Relaxed structures: F-43m TiPtSn(100) on P4/nmm BiOF(001)

4 cells of TiPtSn(100) on 5 of BiOF(001), with [01-1] along [120]; the film is strained by −4.6% and −4.6% in the plane and +5.4% along its normal. The learned potential PET-MAD placed the film on the substrate, for up to three pairs of terminations. DFT then relaxed up to 6 Å on each side of the interface, with the rest of the substrate held and the rest of the film rigid, and the same atoms of each slab alone.

The interface (30 Bi, 30 F, 30 O, 32 Pt, 32 Sn and 32 Ti atoms), relaxed in r2SCAN+rVV10:
186
Lattice="3.7289 7.4578 0 -7.4578 3.7289 0 0 0 57.6" pbc="T T F"
F -5.457 3.902 6.95
F -1.728 3.902 6.95
F -5.457 7.631 6.95
F -1.728 7.631 6.95
F 2.001 7.631 6.95
Bi -0.102 1.746 7.774
Bi -3.831 5.475 7.774
Bi -0.102 5.475 7.774
Bi -3.831 9.204 7.774
Bi -0.102 9.204 7.774
O -1.885 1.847 9.082
O -3.744 3.707 9.081
O -0.016 3.707 9.081
O -5.613 5.576 9.082
O -1.885 5.576 9.082
O 1.844 5.576 9.082
O -3.744 7.436 9.081
O -0.016 7.436 9.081
O 3.713 7.435 9.081
O -1.885 9.305 9.082
Bi -5.639 3.669 10.37
Bi -1.91 3.669 10.37
Bi 1.819 3.669 10.37
Bi -1.91 7.398 10.37
Bi 1.819 7.398 10.37
F -3.68 1.938 11.243
F 0.049 1.938 11.243
F -3.68 5.666 11.243
F 0.049 5.666 11.243
F -3.68 9.395 11.243
F -5.593 3.729 13.123
F -1.864 3.729 13.123
F 1.864 3.729 13.123
F -1.864 7.458 13.123
F 1.864 7.458 13.123
Bi -3.729 1.864 13.973
Bi 0 1.864 13.973
Bi -3.729 5.593 13.973
Bi 0 5.593 13.973
Bi -3.729 9.322 13.973
O 0 0 15.271
O -1.864 1.864 15.271
O -3.729 3.729 15.271
O 0 3.729 15.271
O -5.593 5.593 15.271
O -1.864 5.593 15.271
O 1.864 5.593 15.271
O -3.729 7.458 15.271
O 0 7.458 15.271
O -1.864 9.322 15.271
Bi -5.593 3.729 16.568
Bi -1.864 3.729 16.568
Bi 1.864 3.729 16.568
Bi -1.864 7.458 16.568
Bi 1.864 7.458 16.568
F -3.729 1.864 17.418
F 0 1.864 17.418
F -3.729 5.593 17.418
F 0 5.593 17.418
F -3.729 9.322 17.418
F 1.747 3.613 19.287
F -5.465 3.846 19.283
F -1.661 7.445 19.297
F 1.664 7.468 19.291
F -1.861 3.729 19.351
Bi -3.726 9.32 20.115
Bi 0 1.961 20.164
Bi -3.725 5.492 20.16
Bi -0.033 5.667 20.192
Bi 0.039 9.25 20.19
O 3.685 7.447 21.322
O -3.682 7.464 21.325
O -5.589 5.595 21.419
O 1.864 5.575 21.377
O -1.856 9.34 21.379
O -3.694 3.717 21.547
O -0.031 3.74 21.548
O -1.867 1.865 21.566
O -1.858 5.596 21.565
O 0 7.459 21.565
Bi -5.67 3.718 22.713
Bi -5.512 7.466 22.71
Bi -1.864 3.731 22.794
Bi 2.003 7.411 22.78
Bi -1.998 7.505 22.781
F -3.726 9.33 23.327
F 0.036 1.393 23.538
F -3.763 6.064 23.543
F -2.663 1.696 24.5
F -1.049 5.758 24.499
Pt -4.798 2.855 25.203
Pt 1.085 4.594 25.203
Ti -2.76 1.841 26.486
Sn -0.049 2.627 26.494
Sn -3.662 4.822 26.494
Ti -0.951 5.608 26.485
Sn 1.985 6.662 26.518
Sn -1.967 8.246 26.519
Ti -6.53 3.74 26.688
Ti -4.64 7.437 26.688
Pt -1.856 3.724 28.169
Pt 0.009 7.453 28.168
Pt -5.584 5.589 28.253
Pt -3.721 9.317 28.259
Sn -2.786 1.859 29.796
Ti 0 2.803 29.809
Ti -3.711 4.645 29.809
Sn -0.925 5.589 29.796
Ti 1.858 6.522 29.811
Ti -1.841 8.383 29.812
Sn -6.52 3.726 29.856
Sn -4.649 7.45 29.856
Pt -0.923 0.927 31.443
Pt -4.652 2.792 31.443
Pt 0.941 4.656 31.443
Pt -2.788 6.521 31.443
Ti -2.788 1.86 33.07
Sn 0.009 2.792 33.07
Ti -6.517 3.724 33.07
Sn -3.72 4.656 33.07
Ti -0.923 5.588 33.07
Sn 1.873 6.521 33.07
Ti -4.652 7.453 33.07
Sn -1.855 8.385 33.07
Pt -1.855 3.724 34.698
Pt -5.584 5.588 34.698
Pt 0.009 7.453 34.698
Pt -3.72 9.317 34.698
Sn -2.788 1.86 36.325
Ti 0.009 2.792 36.325
Sn -6.517 3.724 36.325
Ti -3.72 4.656 36.325
Sn -0.923 5.588 36.325
Ti 1.873 6.521 36.325
Sn -4.652 7.453 36.325
Ti -1.855 8.385 36.325
Pt -0.923 0.927 37.953
Pt -4.652 2.792 37.953
Pt 0.941 4.656 37.953
Pt -2.788 6.521 37.953
Ti -2.788 1.86 39.58
Sn 0.009 2.792 39.58
Ti -6.517 3.724 39.58
Sn -3.72 4.656 39.58
Ti -0.923 5.588 39.58
Sn 1.873 6.521 39.58
Ti -4.652 7.453 39.58
Sn -1.855 8.385 39.58
Pt -1.855 3.724 41.208
Pt -5.584 5.588 41.208
Pt 0.009 7.453 41.208
Pt -3.72 9.317 41.208
Sn -2.788 1.86 42.836
Ti 0.009 2.792 42.836
Sn -6.517 3.724 42.836
Ti -3.72 4.656 42.836
Sn -0.923 5.588 42.836
Ti 1.873 6.521 42.836
Sn -4.652 7.453 42.836
Ti -1.855 8.385 42.836
Pt -0.923 0.927 44.463
Pt -4.652 2.792 44.463
Pt 0.941 4.656 44.463
Pt -2.788 6.521 44.463
Ti -2.788 1.861 46.11
Sn 0.011 2.793 46.056
Ti -6.515 3.724 46.111
Sn -3.718 4.656 46.057
Ti -0.921 5.589 46.111
Sn 1.875 6.52 46.057
Ti -4.652 7.454 46.11
Sn -1.854 8.386 46.056
Pt -1.856 3.724 47.72
Pt -5.584 5.589 47.718
Pt 0.009 7.453 47.718
Pt -3.72 9.317 47.72
Ti -0.076 2.62 49.139
Ti -3.634 4.825 49.141
Ti 1.96 6.689 49.141
Ti -1.941 8.213 49.139
Sn -3.109 2.018 49.579
Sn -6.192 3.562 49.571
Sn -0.599 5.426 49.571
Sn -4.973 7.612 49.579
Pt -0.919 0.926 50.664
Pt -2.784 6.519 50.664

The strained slab of F-43m TiPtSn(100) alone (32 Pt, 32 Sn and 32 Ti atoms), relaxed in r2SCAN+rVV10:
96
Lattice="3.7289 7.4578 0 -7.4578 3.7289 0 0 0 40.32" pbc="T T F"
Pt -4.651 2.787 7.42
Pt 0.942 4.651 7.42
Sn -0.101 2.565 8.638
Sn -3.608 4.873 8.639
Sn 1.985 6.737 8.639
Sn -1.965 8.159 8.638
Ti -2.846 1.884 8.881
Ti -6.457 3.69 8.881
Ti -0.864 5.554 8.881
Ti -4.71 7.477 8.881
Pt -1.855 3.719 10.429
Pt -5.584 5.583 10.429
Pt 0.009 7.448 10.429
Pt -3.719 9.312 10.429
Sn -2.783 1.852 12.047
Ti 0.012 2.791 12.008
Sn -6.519 3.72 12.047
Ti -3.721 4.646 12.008
Sn -0.926 5.585 12.047
Ti 1.872 6.511 12.008
Sn -4.648 7.446 12.047
Ti -1.852 8.384 12.008
Pt -0.922 0.922 13.652
Pt -4.651 2.786 13.652
Pt 0.942 4.651 13.652
Pt -2.787 6.515 13.652
Ti -2.787 1.854 15.28
Sn 0.01 2.786 15.28
Ti -6.516 3.718 15.28
Sn -3.719 4.651 15.28
Ti -0.922 5.583 15.28
Sn 1.874 6.515 15.28
Ti -4.651 7.447 15.28
Sn -1.855 8.38 15.28
Pt -1.855 3.718 16.907
Pt -5.584 5.583 16.907
Pt 0.01 7.447 16.907
Pt -3.719 9.312 16.907
Sn -2.787 1.854 18.535
Ti 0.01 2.786 18.535
Sn -6.516 3.718 18.535
Ti -3.719 4.651 18.535
Sn -0.922 5.583 18.535
Ti 1.874 6.515 18.535
Sn -4.651 7.447 18.535
Ti -1.855 8.38 18.535
Pt -0.922 0.922 20.162
Pt -4.651 2.786 20.162
Pt 0.942 4.651 20.162
Pt -2.787 6.515 20.162
Ti -2.787 1.854 21.79
Sn 0.01 2.786 21.79
Ti -6.516 3.718 21.79
Sn -3.719 4.651 21.79
Ti -0.922 5.583 21.79
Sn 1.874 6.515 21.79
Ti -4.651 7.447 21.79
Sn -1.855 8.38 21.79
Pt -1.855 3.718 23.417
Pt -5.584 5.583 23.417
Pt 0.01 7.447 23.417
Pt -3.719 9.312 23.417
Sn -2.787 1.854 25.045
Ti 0.01 2.786 25.045
Sn -6.516 3.718 25.045
Ti -3.719 4.651 25.045
Sn -0.922 5.583 25.045
Ti 1.874 6.515 25.045
Sn -4.651 7.447 25.045
Ti -1.855 8.38 25.045
Pt -0.922 0.922 26.672
Pt -4.651 2.786 26.672
Pt 0.942 4.651 26.672
Pt -2.787 6.515 26.672
Ti -2.787 1.855 28.32
Sn 0.012 2.787 28.266
Ti -6.514 3.719 28.32
Sn -3.718 4.65 28.266
Ti -0.92 5.583 28.32
Sn 1.876 6.515 28.266
Ti -4.652 7.449 28.32
Sn -1.853 8.38 28.266
Pt -1.855 3.718 29.929
Pt -5.583 5.583 29.928
Pt 0.01 7.448 29.928
Pt -3.719 9.311 29.929
Ti -0.075 2.614 31.349
Ti -1.94 8.207 31.349
Ti -3.633 4.819 31.351
Ti 1.96 6.684 31.351
Sn -3.108 2.013 31.788
Sn -6.192 3.556 31.78
Sn -0.598 5.421 31.78
Sn -4.973 7.606 31.788
Pt -0.918 0.92 32.873
Pt -2.783 6.513 32.873
